Relaxed structures: P4/mmm CoPt(100) on F-43m AlAs(110)

9 cells of CoPt(100) on 4 of AlAs(110), with [012] along [1-10]; the film is strained by +1.8% and +0.0% in the plane and −1.0% along its normal. The learned potential PET-MAD placed the film on the substrate, for up to three pairs of terminations. DFT then relaxed up to 6 Å on each side of the interface, with the rest of the substrate held and the rest of the film rigid, and the same atoms of each slab alone.

The strained slab of P4/mmm CoPt(100) alone (45 Co and 45 Pt atoms), relaxed in r2SCAN+rVV10:
90
Lattice="8.0146 0 0 0 11.3344 0 0 0 25.6" pbc="T T F"
Pt 2.784 0.384 6.885
Pt 7.236 1.643 6.885
Pt 3.674 2.903 6.885
Pt 0.112 4.162 6.885
Pt 4.565 5.421 6.885
Pt 1.003 6.681 6.885
Pt 5.455 7.94 6.885
Pt 1.893 9.2 6.885
Pt 6.346 10.459 6.885
Co 5.01 1.014 8.171
Co 1.448 2.274 8.171
Co 5.901 3.533 8.171
Co 2.339 4.792 8.171
Co 6.791 6.052 8.171
Co 3.229 7.311 8.171
Co 7.682 8.57 8.171
Co 4.12 9.83 8.171
Co 0.558 11.089 8.171
Pt 2.784 0.384 9.506
Pt 7.236 1.644 9.506
Pt 3.675 2.903 9.506
Pt 0.112 4.162 9.506
Pt 4.565 5.422 9.506
Pt 1.003 6.681 9.506
Pt 5.455 7.941 9.506
Pt 1.893 9.2 9.506
Pt 6.346 10.459 9.506
Co 5.01 1.013 10.858
Co 1.448 2.273 10.858
Co 5.9 3.532 10.858
Co 2.338 4.791 10.858
Co 6.791 6.051 10.858
Co 3.229 7.31 10.858
Co 7.681 8.569 10.858
Co 4.119 9.829 10.858
Co 0.557 11.088 10.858
Pt 2.784 0.384 12.139
Pt 7.236 1.644 12.139
Pt 3.674 2.903 12.139
Pt 0.112 4.162 12.139
Pt 4.565 5.422 12.139
Pt 1.003 6.681 12.139
Pt 5.455 7.941 12.139
Pt 1.893 9.2 12.139
Pt 6.346 10.459 12.139
Co 5.01 1.014 13.461
Co 1.448 2.273 13.461
Co 5.901 3.533 13.461
Co 2.338 4.792 13.461
Co 6.791 6.051 13.461
Co 3.229 7.311 13.461
Co 7.681 8.57 13.461
Co 4.119 9.83 13.461
Co 0.557 11.089 13.461
Pt 2.784 0.384 14.784
Pt 7.236 1.644 14.784
Pt 3.674 2.903 14.784
Pt 0.112 4.162 14.784
Pt 4.565 5.422 14.784
Pt 1.003 6.681 14.784
Pt 5.455 7.941 14.784
Pt 1.893 9.2 14.784
Pt 6.346 10.459 14.784
Co 5.01 1.014 16.107
Co 1.448 2.273 16.107
Co 5.901 3.533 16.107
Co 2.338 4.792 16.107
Co 6.791 6.051 16.107
Co 3.229 7.311 16.107
Co 7.681 8.57 16.107
Co 4.119 9.83 16.107
Co 0.557 11.089 16.107
Pt 2.784 0.384 17.43
Pt 7.236 1.644 17.43
Pt 3.674 2.903 17.43
Pt 0.112 4.162 17.43
Pt 4.565 5.422 17.43
Pt 1.003 6.681 17.43
Pt 5.455 7.941 17.43
Pt 1.893 9.2 17.43
Pt 6.346 10.459 17.43
Co 5.01 1.014 18.753
Co 1.448 2.273 18.753
Co 5.901 3.533 18.753
Co 2.338 4.792 18.753
Co 6.791 6.051 18.753
Co 3.229 7.311 18.753
Co 7.681 8.57 18.753
Co 4.119 9.83 18.753
Co 0.557 11.089 18.753

The interface (36 Al, 36 As, 45 Co and 45 Pt atoms), relaxed in r2SCAN+rVV10:
162
Lattice="8.0146 0 0 0 11.3344 0 0 0 43.2" pbc="T T F"
As 2 4.08 6.856
As 6.007 4.08 6.856
As 2 9.747 6.856
As 6.007 9.747 6.856
Al 4.004 5.238 7.535
Al 8.011 5.238 7.535
Al 4.004 10.906 7.535
Al 8.011 10.906 7.535
Al 2.004 2.849 8.977
Al 6.012 2.849 8.977
Al 2.004 8.516 8.977
Al 6.012 8.516 8.977
As -0.001 1.425 9.091
As 4.007 1.425 9.091
As -0.001 7.093 9.091
As 4.007 7.093 9.091
As 2.005 4.222 11.054
As 6.012 4.222 11.054
Al 0.002 5.653 11.094
Al 4.009 5.653 11.094
As 2.005 9.889 11.054
As 6.012 9.889 11.054
Al 0.002 11.32 11.094
Al 4.009 11.32 11.094
As 0 1.417 13.077
As 4.007 1.417 13.077
Al 2.004 2.834 13.077
Al 6.011 2.834 13.077
As 0 7.084 13.077
As 4.007 7.084 13.077
Al 2.004 8.501 13.077
Al 6.011 8.501 13.077
Al 0 0 15.08
Al 4.007 0 15.08
As 2.004 4.25 15.08
As 6.011 4.25 15.08
Al 0 5.667 15.08
Al 4.007 5.667 15.08
As 2.004 9.918 15.08
As 6.011 9.918 15.08
As 0 1.417 17.084
As 4.007 1.417 17.084
Al 2.004 2.834 17.084
Al 6.011 2.834 17.084
As 0 7.084 17.084
As 4.007 7.084 17.084
Al 2.004 8.501 17.084
Al 6.011 8.501 17.084
Al 3.942 5.568 19.047
As 1.967 10.012 18.98
As 6.03 10.058 18.964
Al 0.028 0.12 19.146
Al 3.991 0.052 19.109
As 6.018 4.247 19.096
Al 0.014 5.631 19.087
As 1.972 4.147 19.167
Al 5.932 8.408 20.678
As 3.87 7.131 20.89
Al 1.889 8.532 20.868
As 4.115 1.442 21.14
Al 6.115 2.792 21.067
As 7.917 7.051 21.076
As 0.107 1.392 21.288
Al 2.104 2.902 21.347
As 2.39 10.045 22.73
As 5.928 9.37 22.862
As 6.141 3.939 23.24
As 2.305 4.663 23.237
Al 0.171 11.01 23.196
Al 4.565 0.218 23.25
Al 6.975 6.307 23.316
Al 3.363 7.131 23.307
Co 7.162 1.618 24.535
Co 3.592 2.776 24.506
Co 0.209 4.165 24.47
Co 4.599 5.342 24.506
Co 2.619 0.295 24.63
Co 1.059 6.59 24.611
Co 5.455 7.818 24.561
Co 1.857 8.906 24.68
Co 6.339 10.541 24.69
Pt 4.88 0.988 25.701
Pt 1.362 2.213 25.72
Pt 5.918 3.466 25.763
Pt 2.364 4.665 25.828
Pt 6.821 5.996 25.831
Pt 3.308 7.181 25.826
Pt 7.649 8.5 25.75
Pt 4.095 9.748 25.782
Pt 0.525 11.023 25.775
Co 2.771 0.302 27.185
Co 7.214 1.554 27.153
Co 3.655 2.825 27.19
Co 0.103 4.084 27.172
Co 4.593 5.332 27.169
Co 1.003 6.595 27.175
Co 5.451 7.857 27.169
Co 1.893 9.143 27.166
Co 6.323 10.376 27.158
Pt 5.009 0.924 28.418
Pt 1.433 2.188 28.433
Pt 5.894 3.437 28.427
Pt 7.678 8.482 28.433
Pt 4.115 9.74 28.444
Pt 0.545 10.996 28.45
Pt 2.335 4.708 28.454
Pt 6.781 5.963 28.474
Pt 3.21 7.229 28.46
Co 2.773 0.294 29.774
Co 7.226 1.554 29.774
Co 3.664 2.813 29.774
Co 0.102 4.073 29.774
Co 4.554 5.332 29.774
Co 0.992 6.591 29.774
Co 5.445 7.851 29.774
Co 1.883 9.11 29.774
Co 6.335 10.37 29.774
Pt 5 0.924 31.097
Pt 1.438 2.184 31.097
Pt 5.89 3.443 31.097
Pt 2.328 4.702 31.097
Pt 6.781 5.962 31.097
Pt 3.219 7.221 31.097
Pt 7.671 8.48 31.097
Pt 4.109 9.74 31.097
Pt 0.547 10.999 31.097
Co 2.773 0.294 32.42
Co 7.226 1.554 32.42
Co 3.664 2.813 32.42
Co 0.102 4.073 32.42
Co 4.554 5.332 32.42
Co 0.992 6.591 32.42
Co 5.445 7.851 32.42
Co 1.883 9.11 32.42
Co 6.335 10.37 32.42
Pt 5 0.924 33.743
Pt 1.438 2.184 33.743
Pt 5.89 3.443 33.743
Pt 2.328 4.702 33.743
Pt 6.781 5.962 33.743
Pt 3.219 7.221 33.743
Pt 7.671 8.48 33.743
Pt 4.109 9.74 33.743
Pt 0.547 10.999 33.743
Co 2.773 0.294 35.065
Co 7.226 1.554 35.065
Co 3.664 2.813 35.065
Co 0.102 4.073 35.065
Co 4.554 5.332 35.065
Co 0.992 6.591 35.065
Co 5.445 7.851 35.065
Co 1.883 9.11 35.065
Co 6.335 10.37 35.065
Pt 5 0.924 36.388
Pt 1.438 2.184 36.388
Pt 5.89 3.443 36.388
Pt 2.328 4.702 36.388
Pt 6.781 5.962 36.388
Pt 3.219 7.221 36.388
Pt 7.671 8.48 36.388
Pt 4.109 9.74 36.388
Pt 0.547 10.999 36.388

The strained slab of P4/mmm CoPt(100) alone (45 Co and 45 Pt atoms), relaxed in r2SCAN+rVV10:
90
Lattice="8.0146 0 0 0 11.3344 0 0 0 25.6" pbc="T T F"
Co 2.76 0.31 7.103
Co 7.213 1.569 7.103
Co 3.651 2.829 7.103
Co 0.089 4.088 7.103
Co 4.541 5.347 7.103
Co 0.979 6.607 7.103
Co 5.432 7.866 7.103
Co 1.87 9.125 7.103
Co 6.322 10.385 7.103
Pt 4.985 0.936 8.102
Pt 1.423 2.196 8.102
Pt 5.875 3.455 8.102
Pt 2.313 4.714 8.102
Pt 6.766 5.974 8.102
Pt 3.204 7.233 8.102
Pt 7.657 8.493 8.102
Pt 4.095 9.752 8.102
Pt 0.532 11.011 8.102
Co 2.765 0.318 9.55
Co 7.218 1.578 9.55
Co 3.656 2.837 9.55
Co 0.094 4.096 9.55
Co 4.546 5.356 9.55
Co 0.984 6.615 9.55
Co 5.437 7.874 9.55
Co 1.875 9.134 9.55
Co 6.327 10.393 9.55
Pt 4.99 0.944 10.819
Pt 1.428 2.203 10.819
Pt 5.88 3.462 10.819
Pt 2.318 4.722 10.819
Pt 6.771 5.981 10.819
Pt 3.209 7.241 10.819
Pt 7.661 8.5 10.819
Pt 4.099 9.759 10.819
Pt 0.537 11.019 10.819
Co 2.763 0.315 12.139
Co 7.215 1.574 12.139
Co 3.653 2.834 12.139
Co 0.091 4.093 12.139
Co 4.544 5.353 12.139
Co 0.982 6.612 12.139
Co 5.434 7.871 12.139
Co 1.872 9.131 12.139
Co 6.325 10.39 12.139
Pt 4.989 0.945 13.461
Pt 1.427 2.204 13.461
Pt 5.879 3.463 13.461
Pt 2.317 4.723 13.461
Pt 6.77 5.982 13.461
Pt 3.208 7.242 13.461
Pt 7.66 8.501 13.461
Pt 4.098 9.76 13.461
Pt 0.536 11.02 13.461
Co 2.763 0.315 14.784
Co 7.215 1.574 14.784
Co 3.653 2.834 14.784
Co 0.091 4.093 14.784
Co 4.544 5.353 14.784
Co 0.982 6.612 14.784
Co 5.434 7.871 14.784
Co 1.872 9.131 14.784
Co 6.325 10.39 14.784
Pt 4.989 0.945 16.107
Pt 1.427 2.204 16.107
Pt 5.879 3.463 16.107
Pt 2.317 4.723 16.107
Pt 6.77 5.982 16.107
Pt 3.208 7.242 16.107
Pt 7.66 8.501 16.107
Pt 4.098 9.76 16.107
Pt 0.536 11.02 16.107
Co 2.763 0.315 17.43
Co 7.215 1.574 17.43
Co 3.653 2.834 17.43
Co 0.091 4.093 17.43
Co 4.544 5.353 17.43
Co 0.982 6.612 17.43
Co 5.434 7.871 17.43
Co 1.872 9.131 17.43
Co 6.325 10.39 17.43
Pt 4.989 0.945 18.753
Pt 1.427 2.204 18.753
Pt 5.879 3.463 18.753
Pt 2.317 4.723 18.753
Pt 6.77 5.982 18.753
Pt 3.208 7.242 18.753
Pt 7.66 8.501 18.753
Pt 4.098 9.76 18.753
Pt 0.536 11.02 18.753
